Relaxed surfaces of HN9Ac10 (P4/m)

Miller indices refer to the conventional cell with roughly a = 8.8 Å, c = 5.5 Å. A slab's termination, or an adsorbate's site, needn't be the most stable one. Unless it was free, the lattice is the bulk crystal's, which may come from another functional.

A (001) slab with Ac10N6H2 beyond the crystal's formula (Ac50H6N42), relaxed in r2SCAN+rVV10:
98
Lattice="8.7037 0 0 0 17.4073 0 0 0 26.7761" pbc="T T F"
Ac 7.927 2.876 7.893
Ac 4.278 4.512 7.938
Ac 2.673 0.726 7.983
Ac 0.877 6.095 7.975
Ac 5.968 7.85 7.959
Ac 2.707 9.642 7.977
Ac 7.784 11.453 7.979
Ac 4.31 12.978 8.018
Ac 0.932 14.638 8.005
Ac 6 16.241 7.957
N 1.606 3.744 8.072
N 7.056 5.173 8.076
N 3.627 6.967 8.094
N 5.064 10.409 8.119
N 1.681 12.267 8.134
N 7.016 13.869 8.121
N 3.557 15.76 8.134
H 0.053 17.36 8.147
H 8.669 8.78 8.212
N 2.602 0.842 10.399
N 7.827 2.564 10.393
N 4.348 4.335 10.421
N 6.145 16.516 10.438
N 0.854 6.184 10.503
N 6.143 7.862 10.461
N 2.545 9.564 10.479
N 7.831 11.274 10.458
N 4.341 13.051 10.499
N 0.862 14.839 10.493
Ac 1.764 3.459 10.621
Ac 6.946 5.258 10.636
Ac 5.265 1.736 10.652
Ac 3.451 6.992 10.671
Ac 8.687 8.729 10.74
Ac 5.241 10.452 10.688
Ac 1.734 12.152 10.708
Ac 6.962 13.914 10.721
Ac 3.465 15.638 10.721
Ac 8.669 17.401 10.677
N 5.146 1.682 13.255
Ac 7.802 2.7 13.344
N 1.685 3.588 13.34
Ac 4.36 4.35 13.334
Ac 0.912 5.989 13.331
H 0 0 13.388
Ac 2.708 0.914 13.361
N 7.048 5.117 13.355
N 3.592 7.04 13.374
Ac 5.993 7.79 13.375
H 0 8.704 13.388
Ac 2.711 9.618 13.401
N 5.112 10.367 13.402
Ac 7.792 11.418 13.446
N 1.656 12.291 13.421
Ac 4.344 13.057 13.442
N 7.019 13.82 13.436
Ac 0.902 14.707 13.432
Ac 5.995 16.494 13.415
N 3.557 15.725 13.521
Ac 0.017 8.678 16.036
Ac 0.035 0.007 16.099
Ac 5.239 1.769 16.056
Ac 1.742 3.493 16.055
Ac 6.97 5.255 16.068
Ac 3.463 6.956 16.088
Ac 5.253 10.415 16.105
Ac 1.758 12.149 16.141
Ac 3.438 15.671 16.124
Ac 6.94 13.948 16.155
N 2.559 0.891 16.338
N 7.842 2.569 16.283
N 4.363 4.356 16.277
N 0.873 6.133 16.318
N 6.158 7.843 16.297
N 2.561 9.546 16.315
N 7.85 11.223 16.274
N 4.356 13.072 16.355
N 0.876 14.844 16.383
N 6.102 16.566 16.377
H 8.651 0.047 18.629
N 5.147 1.647 18.642
N 7.023 5.141 18.642
H 0.035 8.628 18.564
N 1.688 3.538 18.655
N 3.639 6.999 18.657
N 5.076 10.44 18.682
N 1.648 12.234 18.7
N 7.097 13.663 18.704
Ac 2.703 1.166 18.82
Ac 7.772 2.77 18.771
Ac 4.394 4.429 18.758
Ac 0.919 5.954 18.797
Ac 5.996 7.766 18.799
Ac 2.735 9.558 18.817
Ac 7.826 11.312 18.801
Ac 4.425 12.895 18.838
Ac 6.031 16.681 18.793
Ac 0.776 14.532 18.884
